Relaxed surfaces of SnFe4Ni15 (P4/m)

Miller indices refer to the conventional cell with roughly a = 7.9 Å, c = 3.6 Å. A slab's termination, or an adsorbate's site, needn't be the most stable one. Unless it was free, the lattice is the bulk crystal's, which may come from another functional.

A (311) slab (20 Fe, 75 Ni and 5 Sn atoms, net moment 111.7 μB), relaxed in r2SCAN:
100
Lattice="8.7044 0 0 4.3543 12.5625 0 0 0 22.6335" pbc="T T F"
Sn 4.344 7.546 6.801
Ni 10.792 8.794 7.21
Fe 8.697 10.048 7.246
Ni 4.406 10.134 7.212
Ni 10.864 11.365 7.198
Fe 0.027 0.025 7.261
Ni 4.341 0.026 7.257
Ni 2.187 1.26 7.298
Ni 6.536 1.294 7.266
Fe 4.342 2.53 7.262
Ni 8.696 2.517 7.311
Ni 2.163 3.762 7.301
Ni 6.53 3.758 7.31
Ni 4.327 4.972 7.299
Fe 8.689 5.008 7.301
Ni 10.818 6.227 7.289
Ni 6.567 6.251 7.312
Ni 8.683 7.51 7.292
Ni 6.594 8.808 7.285
Ni 6.567 11.332 7.284
Fe 2.904 0.012 9.237
Ni 7.312 0.082 9.209
Ni 5.058 1.312 9.207
Ni 9.349 11.302 9.2
Ni 0.753 1.272 9.297
Ni 2.904 2.529 9.275
Fe 7.272 2.536 9.252
Ni 5.07 3.783 9.276
Ni 9.431 3.771 9.302
Fe 2.891 5.021 9.252
Ni 7.252 5.019 9.305
Ni 5.076 6.264 9.311
Ni 9.417 6.261 9.284
Ni 2.893 7.458 9.291
Fe 7.246 7.512 9.262
Ni 5.139 8.745 9.292
Ni 9.362 8.746 9.267
Ni 7.253 10.03 9.271
Sn 11.615 10.038 9.259
Ni 5.153 11.343 9.273
Ni 3.545 1.258 11.265
Ni 8.059 1.306 11.325
Fe 1.456 2.537 11.331
Ni 5.855 2.596 11.267
Ni 3.61 3.816 11.26
Ni 8.001 3.79 11.328
Fe 5.803 5.045 11.322
Ni 10.157 5.04 11.308
Ni 3.629 6.279 11.317
Ni 7.981 6.279 11.317
Ni 5.806 7.518 11.325
Fe 10.16 7.513 11.311
Ni 7.962 8.767 11.305
Fe 5.802 10.021 11.302
Ni 7.904 11.251 11.309
Ni 5.806 12.56 11.317
Sn 10.159 12.56 11.317
Ni 3.649 8.741 11.373
Ni 10.108 9.961 11.366
Ni 12.418 11.299 11.369
Ni 2.119 3.812 13.341
Ni 4.366 5.1 13.343
Ni 2.182 6.293 13.323
Ni 6.546 6.297 13.349
Ni 8.711 7.539 13.329
Ni 6.532 8.786 13.332
Ni 6.505 11.286 13.336
Ni 2.106 1.214 13.361
Ni 6.614 1.256 13.433
Sn 4.348 2.519 13.375
Ni 8.71 2.527 13.362
Ni 6.601 3.812 13.366
Fe 8.717 5.046 13.372
Fe 4.367 7.537 13.381
Ni 10.893 8.775 13.358
Ni 4.355 10.029 13.358
Fe 8.691 10.022 13.382
Ni 10.904 11.246 13.427
Fe 4.355 12.546 13.397
Ni 8.651 12.476 13.425
Ni 0.691 1.226 15.349
Ni 9.369 3.75 15.348
Ni 7.28 5.048 15.341
Ni 5.145 6.331 15.344
Ni 9.396 6.307 15.322
Fe 7.274 7.55 15.333
Ni 2.932 7.585 15.334
Ni 5.096 8.796 15.333
Ni 9.433 8.8 15.323
Ni 7.267 10.041 15.323
Ni 5.072 11.297 15.336
Ni 5.099 1.193 15.436
Ni 2.853 2.424 15.421
Fe 7.266 2.509 15.387
Ni 5.171 3.763 15.424
Fe 11.62 10.027 15.371
Ni 9.427 11.264 15.367
Fe 7.232 12.533 15.372
Ni 11.622 12.532 15.376
Sn 2.915 5.012 15.833

A (100) slab (16 Fe, 60 Ni and 4 Sn atoms, net moment 90.3 μB), relaxed in r2SCAN:
80
Lattice="7.1054 0 0 0 7.9464 0 0 0 30.1727" pbc="T T F"
Sn 7.103 0.014 7.093
Ni 1.794 4.014 7.392
Ni 0.022 2.443 8.068
Ni 3.539 2.471 8.108
Ni 1.803 6.328 8.083
Ni 5.29 6.401 8.134
Fe 7.049 4.812 8.747
Ni 1.809 0.808 8.777
Ni 5.29 0.862 8.787
Fe 3.6 4.791 8.777
Ni 5.345 3.211 9.536
Ni 1.767 3.194 9.572
Ni 0.004 7.144 9.608
Ni 3.542 7.18 9.558
Fe 0.001 1.59 10.303
Fe 3.553 1.599 10.323
Ni 1.776 5.558 10.363
Ni 5.331 5.558 10.37
Ni 1.774 0.006 11.101
Ni 5.33 0.004 11.104
Ni 0 3.966 11.127
Ni 3.556 3.965 11.13
Ni 1.774 2.382 11.892
Ni 5.332 2.384 11.887
Fe 0.002 6.331 11.916
Fe 3.549 6.343 11.881
Ni 0 0.816 12.617
Ni 3.553 0.812 12.615
Ni 1.777 4.738 12.699
Ni 5.328 4.737 12.706
Ni 1.778 7.095 13.396
Ni 5.327 7.093 13.394
Fe 0 3.177 13.48
Fe 3.553 3.177 13.477
Ni 1.777 1.68 14.241
Ni 5.329 1.68 14.236
Ni 0.001 5.475 14.27
Ni 3.552 5.479 14.266
Sn 0 -0.001 15.086
Sn 3.552 0.001 15.087
Ni 1.777 3.973 15.085
Ni 5.329 3.973 15.088
Ni 3.553 2.471 15.903
Ni 7.105 2.467 15.907
Ni 1.776 6.266 15.937
Ni 5.329 6.266 15.932
Fe 0 4.769 16.696
Fe 3.552 4.769 16.693
Ni 1.774 0.854 16.779
Ni 5.33 0.852 16.777
Ni 1.776 3.21 17.467
Ni 5.329 3.208 17.474
Ni 0 7.134 17.557
Ni 3.552 7.131 17.556
Fe 3.555 1.615 18.257
Fe 7.102 1.603 18.292
Ni 1.779 5.562 18.285
Ni 5.327 5.564 18.281
Ni 0.003 3.981 19.043
Ni 3.552 3.98 19.045
Ni 1.777 7.943 19.068
Ni 5.327 7.94 19.072
Ni 1.779 2.388 19.803
Ni 5.329 2.389 19.81
Fe 0.001 6.347 19.85
Fe 3.554 6.356 19.87
Ni 3.556 0.803 20.565
Ni 7.094 0.766 20.615
Ni 1.793 4.735 20.637
Ni 5.32 4.752 20.6
Fe 3.496 3.135 21.426
Fe 0.048 3.156 21.396
Ni 1.738 7.085 21.386
Ni 5.361 7.139 21.396
Ni 1.738 1.546 22.039
Ni 5.355 1.619 22.089
Ni 3.575 5.504 22.105
Ni 7.092 5.476 22.065
Ni 5.347 3.933 22.781
Sn 3.55 7.932 23.08

A (120) slab (12 Fe, 45 Ni and 3 Sn atoms, net moment 67.9 μB), relaxed in r2SCAN with the first 30 atoms held:
60
Lattice="3.5527 0 0 0 17.7686 0 0 0 24.9112" pbc="T T F"
Ni 1.776 0.017 10.634
Ni 0 12.367 10.607
Ni 1.776 14.2 10.553
Ni 0 16.049 10.593
Ni 0 1.777 10.664
Ni 1.776 3.536 10.694
Ni 0 5.274 10.735
Ni 0 8.955 10.721
Ni 1.776 10.661 10.664
Ni 1.776 7.122 10.775
Fe 0 0.01 12.417
Ni 1.776 1.747 12.423
Fe 0 3.53 12.43
Ni 1.776 5.331 12.441
Sn 0 14.215 12.441
Ni 1.776 16.103 12.426
Fe 0 7.131 12.451
Ni 1.776 8.914 12.458
Fe 0 10.651 12.464
Ni 1.776 12.327 12.455
Ni 1.776 3.539 14.106
Ni 0 5.387 14.147
Ni 1.776 0 14.218
Ni 0 1.706 14.161
Ni 1.776 7.125 14.188
Ni 0 8.884 14.218
Ni 1.776 10.644 14.247
Ni 0 12.381 14.288
Ni 1.776 14.23 14.329
Ni 0 16.063 14.274
Ni 1.776 0.008 7.286
Ni 0 1.72 7.287
Ni 1.776 14.312 7.257
Ni 0 16.031 7.277
Sn 0 7.112 8.638
Fe 0 14.123 8.831
Fe 0 0.024 8.906
Ni 1.776 1.845 8.9
Fe 0 3.571 8.905
Fe 0 10.68 8.89
Ni 1.776 12.39 8.911
Ni 1.776 15.983 8.916
Ni 1.776 5.275 9.035
Ni 1.776 8.946 9.002
Ni 1.776 1.728 15.87
Ni 1.776 5.379 15.896
Ni 1.776 8.868 15.938
Fe 0 0.034 16.025
Fe 0 7.061 15.986
Fe 0 10.648 16.01
Ni 1.776 12.398 15.986
Fe 0 14.212 16.007
Ni 1.776 16.068 16.012
Sn 0 3.556 16.256
Ni 1.776 7.212 17.598
Ni 0 8.887 17.602
Ni 1.776 10.633 17.639
Ni 0 12.439 17.635
Ni 1.776 14.203 17.608
Ni 0 15.923 17.612

A (211) slab (20 Fe, 75 Ni and 5 Sn atoms, net moment 112.7 μB), relaxed in r2SCAN with the first 36 atoms held:
100
Lattice="8.7044 0 0 -2.9001 10.2577 0 0 0 26.6001" pbc="T T F"
Ni 2.094 7.409 11.091
Ni -2.093 7.421 11.176
Fe 0.004 8.635 11.395
Ni 4.412 8.703 11.372
Ni 2.161 9.909 11.6
Ni -2.142 9.856 11.672
Ni 2.901 0.845 11.891
Fe 7.279 0.824 11.923
Ni 0.727 2.049 12.165
Ni 5.079 2.049 12.165
Fe 2.88 3.275 12.407
Ni 7.258 3.254 12.439
Ni 5.097 4.447 12.73
Ni 0.696 4.501 12.658
Fe -1.449 5.722 12.935
Ni 2.846 5.654 12.958
Ni 0.647 6.935 13.154
Ni 5.165 6.948 13.239
Ni -1.448 8.204 13.421
Sn 2.904 8.204 13.421
Ni 0.644 9.459 13.603
Ni 5.162 9.472 13.688
Fe 1.454 0.428 13.908
Ni 5.862 0.496 13.885
Ni 3.611 1.702 14.113
Ni 8.013 1.649 14.185
Ni 1.451 2.896 14.404
Fe 5.829 2.875 14.435
Ni -0.723 4.1 14.678
Ni 3.629 4.1 14.678
Fe 1.43 5.326 14.92
Ni 5.808 5.305 14.951
Ni 3.647 6.498 15.242
Ni -0.754 6.551 15.17
Fe 5.805 7.773 15.447
Ni 1.396 7.705 15.47
Ni 0.701 8.31 7.321
Ni 5.081 8.344 7.299
Ni -1.447 9.486 7.528
Fe 2.9 9.485 7.496
Ni 3.618 0.43 7.737
Ni 7.983 0.42 7.754
Fe 1.439 1.629 7.981
Ni 5.789 1.592 7.984
Sn 5.808 4.188 7.99
Ni -0.679 2.838 8.245
Ni 3.568 2.823 8.212
Ni 1.433 4.072 8.466
Ni 3.545 5.329 8.619
Ni -0.654 5.346 8.703
Ni 5.855 6.623 8.844
Fe 1.436 6.556 8.874
Ni 3.57 7.818 9.062
Ni -0.715 7.783 9.179
Ni 1.456 9.048 9.418
Fe 5.829 9.028 9.415
Ni 2.176 0.011 9.694
Ni 6.534 0.007 9.675
Fe 4.349 1.242 9.897
Ni 0.005 1.228 9.95
Ni 6.537 2.438 10.211
Ni 2.165 2.457 10.169
Ni 4.344 3.623 10.42
Fe -0.007 3.686 10.404
Ni 2.112 4.897 10.647
Ni 6.591 4.875 10.681
Ni -0.007 6.151 10.914
Sn 4.373 6.159 10.89
Ni -0.796 8.987 15.67
Ni 3.718 9.002 15.757
Ni 0.01 0.001 15.928
Sn 1.443 10.254 15.939
Ni 2.116 1.273 16.153
Ni 6.601 1.259 16.189
Fe 0.01 2.472 16.429
Ni 4.365 2.531 16.417
Ni 2.175 3.712 16.627
Ni 6.544 3.698 16.666
Ni 0.001 4.932 16.883
Fe 4.364 4.918 16.94
Ni 2.184 6.153 17.173
Ni 6.532 6.165 17.151
Fe 0.021 7.4 17.478
Ni 4.372 7.406 17.491
Ni -2.19 8.609 17.655
Ni 2.209 8.577 17.773
Fe 4.372 9.848 17.934
Ni -0.042 9.766 17.962
Ni 0.664 0.815 18.119
Ni 5.166 0.813 18.201
Ni 7.281 2.07 18.365
Ni 0.685 3.307 18.588
Ni 5.146 3.312 18.622
Sn 2.908 1.956 18.837
Fe 7.27 4.491 18.845
Ni 2.929 4.55 18.854
Ni 0.729 5.71 19.068
Ni 5.104 5.699 19.066
Ni -1.44 6.866 19.276
Fe 2.889 6.878 19.288

A (221) slab (20 Fe, 75 Ni and 5 Sn atoms, net moment 113.6 μB), relaxed in r2SCAN with the first 38 atoms held:
100
Lattice="10.6598 0 0 4.7362 9.5499 0 0 0 25.6361" pbc="T T F"
Fe 4.72 1.628 10.786
Ni 6.468 3.326 10.934
Ni 12.503 6.375 10.86
Ni 14.239 8.144 11.041
Ni 0.594 0.368 11.241
Sn 8.292 5.143 11.241
Ni 2.344 2.142 11.44
Ni 10.115 6.96 11.547
Ni 4.08 3.911 11.621
Fe 11.864 8.659 11.695
Ni 8.886 0.853 11.884
Ni 5.854 5.744 11.885
Fe 10.66 2.625 12.107
Ni 7.685 7.502 12.161
Ni 12.438 4.409 12.342
Ni 9.476 9.184 12.342
Ni 6.53 1.316 12.524
Fe 3.555 6.193 12.578
Ni 8.362 3.073 12.8
Ni 5.329 7.965 12.801
Fe 2.352 0.159 12.99
Ni 4.1 1.857 13.137
Ni 10.135 4.906 13.063
Ni 11.871 6.675 13.244
Sn 5.924 3.674 13.444
Ni 13.622 8.449 13.444
Ni 10.636 0.673 13.644
Ni 1.712 2.442 13.825
Ni 7.747 5.491 13.751
Fe 9.496 7.19 13.899
Ni 3.486 4.275 14.089
Ni 11.255 8.934 14.087
Fe 8.292 1.156 14.311
Ni 5.317 6.033 14.364
Ni 10.069 2.94 14.546
Ni 7.108 7.715 14.546
Ni 8.898 9.397 14.728
Fe 11.847 4.724 14.781
Ni 10.058 0.325 7.278
Fe 1.148 2.037 7.438
Ni 2.924 3.823 7.651
Fe 4.685 5.608 7.843
Ni 7.73 0.891 7.878
Ni 9.49 2.535 8.016
Ni 6.451 7.391 8.074
Ni 11.276 4.243 8.204
Fe 8.264 9.177 8.31
Ni 13.092 6.063 8.44
Ni 5.357 1.364 8.493
Fe 7.122 3.084 8.615
Ni 4.157 7.849 8.643
Sn 10.618 6.71 8.68
Ni 1.217 0.073 8.833
Ni 8.868 4.78 8.772
Ni 2.98 1.834 9.025
Ni 4.746 3.611 9.205
Ni 12.491 8.38 9.322
Ni 6.486 5.359 9.368
Fe 9.475 0.561 9.51
Ni 8.27 7.188 9.644
Ni 11.265 2.337 9.727
Fe 2.368 4.12 9.919
Ni 10.07 8.913 9.932
Ni 4.159 5.877 10.146
Ni 7.099 1.074 10.163
Ni 8.897 2.795 10.344
Fe 5.919 7.653 10.368
Ni 10.731 4.603 10.598
Ni 7.7 9.422 10.598
Ni 5.961 1.606 14.976
Ni 13.623 6.508 14.978
Ni 7.76 3.445 15.235
Fe 4.747 8.247 15.199
Ni 1.754 0.416 15.375
Ni 9.489 5.197 15.419
Ni 11.255 6.989 15.609
Sn 3.527 2.248 15.843
Ni 13.024 8.76 15.811
Ni 10.068 0.981 16.019
Ni 5.352 4.035 15.991
Fe 7.083 5.718 16.148
Ni 11.752 2.791 16.317
Ni 8.864 7.432 16.262
Ni 2.896 4.644 16.516
Fe 10.656 9.23 16.499
Ni 7.741 1.476 16.67
Ni 4.699 6.288 16.709
Ni 6.495 7.944 16.889
Fe 9.483 3.247 16.969
Ni 3.617 0.048 17.131
Ni 11.24 5.054 17.126
Fe 12.991 6.833 17.338
Ni 5.524 1.861 17.36
Ni 7.202 3.7 17.526
Ni 14.762 8.505 17.507
Ni 8.915 5.495 17.709
Ni 10.663 7.294 17.901
Sn 1.287 0.709 18.055
Ni 12.422 9.061 18.102
Ni 9.455 1.218 18.289

A (110) slab (16 Fe, 60 Ni and 4 Sn atoms, net moment 90.6 μB), relaxed in r2SCAN:
80
Lattice="7.1054 0 0 0 11.2379 0 0 0 25.5179" pbc="T T F"
Sn 0 5.643 7.08
Ni 0 11.227 7.38
Ni 1.766 1.668 7.884
Ni 5.339 1.668 7.884
Ni 1.841 7.323 7.875
Ni 5.265 7.323 7.875
Fe 0 8.934 8.25
Fe 3.553 9.017 8.297
Ni 3.553 3.3 8.407
Ni 0 3.383 8.359
Ni 1.773 10.622 8.82
Ni 5.332 10.622 8.82
Ni 1.82 5.052 8.877
Ni 5.286 5.052 8.877
Fe 3.553 1.06 9.321
Fe 0 1.147 9.405
Ni 3.553 6.74 9.433
Ni 0 6.776 9.46
Ni 1.781 2.847 9.97
Ni 5.325 2.847 9.97
Ni 1.78 8.427 9.961
Ni 5.325 8.427 9.961
Ni 3.553 10.074 10.44
Fe 0 4.53 10.488
Fe 3.553 4.529 10.514
Ni 0 10.058 10.45
Ni 1.783 0.594 10.977
Ni 5.322 0.594 10.977
Ni 1.773 6.187 11.087
Ni 5.333 6.187 11.087
Ni 0 2.347 11.602
Ni 3.553 2.329 11.594
Fe 3.553 7.832 11.633
Fe 0 7.844 11.659
Ni 1.775 3.971 12.191
Ni 5.331 3.971 12.191
Ni 1.775 9.438 12.176
Ni 5.33 9.438 12.176
Sn 0 0.006 12.755
Ni 0 5.615 12.76
Ni 3.553 5.623 12.758
Sn 3.553 11.232 12.763
Ni 1.777 1.799 13.342
Ni 5.328 1.799 13.342
Ni 1.778 7.267 13.327
Ni 5.327 7.267 13.327
Fe 0 3.406 13.885
Fe 3.553 3.394 13.858
Ni 0 8.909 13.924
Ni 3.553 8.891 13.916
Ni 1.78 5.051 14.431
Ni 5.325 5.051 14.431
Ni 1.769 10.643 14.541
Ni 5.336 10.643 14.541
Fe 0 6.709 15.004
Fe 3.553 6.708 15.03
Ni 0 1.164 15.078
Ni 3.553 1.18 15.068
Ni 1.772 8.391 15.547
Ni 5.333 8.391 15.547
Ni 1.772 2.811 15.557
Ni 5.333 2.811 15.557
Ni 0 4.497 16.085
Ni 3.553 4.461 16.058
Fe 3.553 10.09 16.112
Fe 0 10.178 16.197
Ni 1.733 6.186 16.641
Ni 5.373 6.186 16.641
Ni 1.779 0.616 16.697
Ni 5.326 0.616 16.697
Ni 0 7.938 17.111
Fe 0 2.221 17.221
Ni 3.553 7.855 17.159
Fe 3.553 2.303 17.268
Ni 1.712 3.915 17.643
Ni 5.393 3.915 17.643
Ni 1.786 9.57 17.634
Ni 5.319 9.57 17.634
Ni 3.553 0.011 18.138
Sn 3.553 5.595 18.438

A (201) slab (16 Fe, 60 Ni and 4 Sn atoms, net moment 91.1 μB), relaxed in r2SCAN with the first 30 atoms held:
80
Lattice="7.9464 0 0 0 10.6598 0 0 0 24.8735" pbc="T T F"
Fe 6.331 2.368 10.582
Ni 2.473 7.711 10.57
Ni 3.213 10.067 10.846
Ni 7.089 4.666 10.91
Ni 3.973 1.774 11.113
Sn 0 7.104 11.113
Ni 0.858 9.542 11.315
Ni 4.733 4.141 11.379
Fe 1.615 1.181 11.643
Ni 5.474 6.498 11.655
Ni 2.386 3.525 11.93
Ni 6.264 8.928 11.865
Ni 7.133 0.656 12.113
Fe 3.177 5.9 12.189
Ni 0 2.958 12.437
Ni 3.973 8.288 12.437
Fe 4.769 0.016 12.684
Ni 0.814 5.261 12.761
Ni 5.56 2.392 12.943
Ni 1.682 7.649 13.008
Fe 6.331 4.736 13.23
Ni 2.473 10.079 13.218
Ni 3.213 1.775 13.495
Ni 7.089 7.034 13.558
Ni 3.973 4.142 13.761
Sn 0 9.472 13.761
Ni 0.858 1.251 13.964
Ni 4.733 6.51 14.027
Fe 1.615 3.549 14.291
Ni 5.474 8.866 14.303
Ni 7.916 8.956 7.307
Ni 0.764 0.592 7.576
Fe 4.687 5.932 7.578
Ni 5.561 8.358 7.776
Ni 1.586 2.924 7.851
Fe 6.364 0.032 8.009
Sn 7.833 4.828 8.034
Ni 2.437 5.346 8.048
Ni 3.226 7.72 8.245
Ni 7.138 2.323 8.308
Ni 3.995 10.075 8.505
Ni 0.873 7.156 8.682
Ni 4.779 1.772 8.775
Ni 5.524 4.127 9.015
Fe 1.643 9.492 8.976
Ni 6.31 6.52 9.201
Ni 2.422 1.18 9.286
Fe 3.205 3.541 9.491
Ni 7.142 8.945 9.505
Ni 0.009 0.603 9.814
Ni 3.974 5.904 9.808
Fe 4.767 8.301 10.031
Ni 0.812 2.945 10.116
Ni 5.556 0.023 10.311
Ni 1.63 5.262 10.362
Ni 6.315 0.649 14.521
Ni 2.38 5.905 14.566
Ni 7.152 2.974 14.758
Fe 3.168 8.271 14.841
Ni 3.968 0.01 15.056
Ni 7.943 5.32 15.067
Fe 4.772 2.395 15.311
Ni 0.765 7.631 15.459
Ni 5.518 4.752 15.588
Ni 1.631 10.047 15.675
Ni 2.401 1.79 15.854
Fe 6.316 7.088 15.887
Ni 3.178 4.152 16.116
Ni 7.077 9.407 16.17
Ni 3.966 6.515 16.367
Ni 0.821 3.593 16.58
Ni 4.73 8.88 16.612
Ni 5.489 0.591 16.85
Sn 0.073 1.108 16.791
Fe 1.601 5.887 16.85
Ni 6.324 3.014 17.064
Ni 2.439 8.257 17.079
Fe 3.244 0.021 17.317
Ni 7.172 5.271 17.278
Ni 4.03 2.364 17.53

A (001) slab (12 Fe, 45 Ni and 3 Sn atoms, net moment 67.2 μB), relaxed in r2SCAN with the first 20 atoms held:
60
Lattice="7.9464 0 0 0 7.9464 0 0 0 23.1617" pbc="T T F"
Ni 3.973 0 10.693
Ni 6.264 0.858 10.693
Ni 0.858 1.682 10.693
Ni 3.213 2.386 10.693
Ni 5.56 3.213 10.693
Ni 0 3.973 10.693
Ni 2.386 4.733 10.693
Ni 4.733 5.56 10.693
Ni 7.089 6.264 10.693
Ni 1.682 7.089 10.693
Sn 0 0 12.469
Ni 2.473 0.814 12.469
Fe 4.769 1.615 12.469
Ni 7.133 2.473 12.469
Fe 1.615 3.177 12.469
Ni 3.973 3.973 12.469
Fe 6.331 4.769 12.469
Ni 0.814 5.474 12.469
Fe 3.177 6.331 12.469
Ni 5.474 7.133 12.469
Ni 3.973 0 7.232
Ni 6.27 0.866 7.197
Ni 0.866 1.676 7.197
Ni 3.222 2.387 7.243
Ni 5.559 3.222 7.243
Ni 0 3.973 7.232
Ni 2.387 4.725 7.243
Ni 4.725 5.559 7.243
Ni 7.081 6.27 7.197
Ni 1.676 7.081 7.197
Sn 0 0 8.883
Ni 2.462 0.809 8.921
Fe 4.776 1.61 8.89
Ni 7.138 2.462 8.921
Fe 1.61 3.171 8.89
Ni 3.973 3.973 8.939
Fe 6.336 4.776 8.89
Ni 0.809 5.485 8.921
Fe 3.171 6.336 8.89
Ni 5.485 7.138 8.921
Ni 3.973 0 14.233
Ni 3.206 2.379 14.232
Ni 5.568 3.206 14.232
Ni 0 3.973 14.233
Ni 2.379 4.741 14.232
Ni 4.741 5.568 14.232
Ni 6.298 0.842 14.273
Ni 0.842 1.648 14.273
Ni 7.105 6.298 14.273
Ni 1.648 7.105 14.273
Ni 2.459 0.798 15.915
Ni 7.149 2.459 15.915
Ni 3.973 3.973 15.885
Ni 0.798 5.487 15.915
Ni 5.487 7.149 15.915
Fe 4.765 1.638 15.995
Fe 1.638 3.181 15.995
Fe 6.308 4.765 15.995
Fe 3.181 6.308 15.995
Sn 0 0 16.358

A (111) slab (16 Fe, 60 Ni and 4 Sn atoms, net moment 90.7 μB), relaxed in r2SCAN:
80
Lattice="8.7044 0 0 1.45 8.5828 0 0 0 26.9163" pbc="T T F"
Ni 1.401 3.409 7.389
Ni 2.136 7.694 7.416
Fe 8.76 1.41 7.891
Ni 9.482 5.733 7.91
Ni 8.007 3.709 8.426
Ni 3.57 3.757 8.487
Sn 7.03 6.13 8.542
Ni 8.727 8.107 8.484
Fe 4.274 8.188 8.465
Ni 2.167 1.835 9.015
Ni 6.568 1.8 9.01
Ni 2.915 6.114 9.022
Ni 5.767 4.071 9.492
Fe 1.449 4.169 9.603
Ni 2.198 8.465 9.631
Ni 6.514 8.492 9.559
Fe 4.359 2.159 10.087
Ni 5.026 6.562 10.103
Ni 8.703 2.199 10.201
Ni 9.457 6.494 10.213
Ni 3.572 4.517 10.745
Fe 7.255 0.249 10.777
Ni 2.912 0.273 10.792
Ni 8.035 4.528 10.759
Ni 6.539 2.507 11.347
Ni 7.305 6.921 11.336
Ni 2.161 2.568 11.377
Fe 2.908 6.866 11.366
Sn 5.802 4.92 11.94
Ni 0.727 0.614 11.985
Ni 5.077 0.607 11.95
Ni 1.452 4.906 11.971
Ni 4.309 2.855 12.5
Fe 8.706 2.94 12.548
Ni 9.457 7.234 12.561
Ni 5.058 7.321 12.587
Fe 2.885 0.988 13.19
Ni 7.261 0.962 13.151
Ni 3.552 5.333 13.155
Ni 8.05 5.286 13.191
Ni 2.109 3.301 13.726
Fe 7.274 7.598 13.727
Ni 6.607 3.253 13.762
Ni 2.898 7.625 13.765
Ni 5.101 1.265 14.329
Ni 0.702 1.353 14.355
Fe 1.453 5.646 14.368
Ni 5.85 5.731 14.416
Ni 8.707 3.68 14.945
Ni 9.432 7.972 14.931
Sn 4.357 3.666 14.976
Ni 5.081 7.979 14.966
Ni 7.997 6.018 15.539
Ni 2.854 1.666 15.58
Fe 7.25 1.721 15.55
Ni 3.62 6.079 15.569
Fe 2.904 8.337 16.139
Ni 7.247 8.314 16.124
Ni 2.124 4.058 16.158
Ni 6.587 4.07 16.171
Ni 0.701 2.092 16.703
Ni 1.456 6.388 16.716
Ni 5.133 2.025 16.813
Fe 5.799 6.427 16.829
Ni 7.961 0.121 17.285
Fe 8.71 4.418 17.313
Ni 3.644 0.094 17.358
Ni 4.392 4.515 17.425
Ni 7.244 2.472 17.894
Ni 3.59 6.787 17.906
Ni 7.992 6.751 17.902
Ni 1.431 0.479 18.433
Sn 3.128 2.456 18.374
Ni 6.588 4.829 18.43
Fe 5.884 0.398 18.451
Ni 2.152 4.878 18.49
Ni 0.676 2.853 19.006
Fe 1.399 7.176 19.025
Ni 8.022 0.893 19.5
Ni 8.758 5.177 19.527

A (201) slab (16 Fe, 60 Ni and 4 Sn atoms, net moment 91.1 μB), relaxed in r2SCAN with the first 32 atoms held:
80
Lattice="7.9464 0 0 0 10.6598 0 0 0 24.6257" pbc="T T F"
Ni 5.56 8.315 10.295
Ni 1.682 2.913 10.36
Fe 6.331 -0.001 10.582
Ni 2.473 5.343 10.57
Ni 3.213 7.699 10.846
Ni 7.089 2.298 10.91
Sn 0 4.736 11.113
Ni 3.973 10.066 11.113
Ni 0.858 7.174 11.315
Ni 4.733 1.773 11.379
Fe 1.615 9.473 11.643
Ni 5.474 4.13 11.655
Ni 2.386 1.157 11.93
Ni 6.264 6.56 11.865
Ni 7.133 8.947 12.113
Fe 3.177 3.532 12.189
Ni 0 0.59 12.437
Ni 3.973 5.92 12.437
Fe 4.769 8.308 12.684
Ni 0.814 2.893 12.761
Ni 5.56 0.024 12.943
Ni 1.682 5.281 13.008
Fe 6.331 2.368 13.23
Ni 2.473 7.711 13.218
Ni 3.213 10.067 13.495
Ni 7.089 4.666 13.558
Ni 3.973 1.774 13.761
Sn 0 7.104 13.761
Ni 4.733 4.141 14.027
Ni 0.858 9.542 13.964
Fe 1.615 1.181 14.291
Ni 5.474 6.498 14.303
Ni 3.93 1.207 7.337
Ni 7.918 6.593 7.304
Fe 4.714 3.556 7.546
Ni 0.768 8.889 7.57
Ni 1.626 0.535 7.808
Ni 5.563 5.99 7.775
Ni 2.472 2.974 8.015
Fe 6.355 8.336 8.004
Sn 7.895 2.453 8.079
Ni 3.231 5.349 8.242
Ni 7.141 10.627 8.294
Ni 3.988 7.709 8.5
Ni 0.88 4.795 8.684
Ni 4.776 10.068 8.751
Ni 5.557 1.767 9.011
Fe 1.641 7.12 8.974
Ni 6.321 4.158 9.19
Ni 2.42 9.458 9.275
Ni 7.145 6.58 9.503
Fe 3.183 1.158 9.554
Ni 3.993 3.552 9.807
Ni 0.012 8.902 9.811
Fe 4.77 5.937 10.025
Ni 0.804 0.585 10.109
Ni 6.314 8.95 14.513
Ni 2.381 3.541 14.571
Ni 7.137 0.606 14.755
Fe 3.169 5.904 14.838
Ni 7.942 2.955 15.064
Ni 3.97 8.311 15.061
Fe 4.738 0.011 15.377
Ni 0.764 5.267 15.454
Ni 5.515 2.369 15.575
Ni 1.632 7.68 15.669
Fe 6.314 4.715 15.889
Ni 2.426 10.09 15.851
Ni 3.173 1.785 16.098
Ni 7.077 7.041 16.17
Ni 3.963 4.144 16.367
Ni 0.82 1.236 16.568
Ni 4.731 6.507 16.61
Ni 5.518 8.871 16.82
Sn 0.124 9.393 16.822
Fe 1.585 3.534 16.853
Ni 6.35 0.62 17.021
Ni 2.44 5.881 17.072
Ni 7.171 2.903 17.273
Fe 3.261 8.305 17.288

A (100) slab (8 Fe, 30 Ni and 2 Sn atoms, net moment 45 μB), relaxed in r2SCAN with the first 16 atoms held:
40
Lattice="3.5527 0 0 0 7.9464 0 0 0 29.359" pbc="T T F"
Ni 0 0.814 11.8
Ni 1.776 4.733 11.886
Ni 1.776 7.089 12.59
Fe 0 3.177 12.658
Ni 1.776 1.682 13.415
Ni 0 5.474 13.459
Sn 0 0 14.273
Ni 1.776 3.973 14.273
Ni 0 2.473 15.086
Ni 1.776 6.264 15.13
Fe 0 4.769 15.888
Ni 1.776 0.858 15.955
Ni 1.776 3.213 16.659
Ni 0 7.133 16.745
Fe 0 1.615 17.45
Ni 1.776 5.56 17.486
Ni 0 2.385 7.306
Ni 1.776 6.375 7.353
Ni 1.776 0.82 8.005
Fe 0 4.794 7.953
Ni 1.776 3.226 8.7
Ni 0 7.176 8.752
Fe 0 1.585 9.495
Ni 1.776 5.551 9.556
Ni 0 3.959 10.307
Ni 1.776 7.945 10.311
Ni 1.776 2.384 11.064
Fe 0 6.335 11.078
Ni 0 3.969 18.233
Ni 1.776 0 18.257
Ni 1.776 2.377 19.004
Fe 0 6.339 19.038
Ni 0 0.786 19.767
Ni 1.776 4.745 19.799
Fe 0 3.141 20.627
Ni 1.776 7.104 20.566
Ni 1.776 1.604 21.329
Ni 0 5.509 21.309
Ni 1.776 3.966 22.021
Sn 0 7.92 22.341
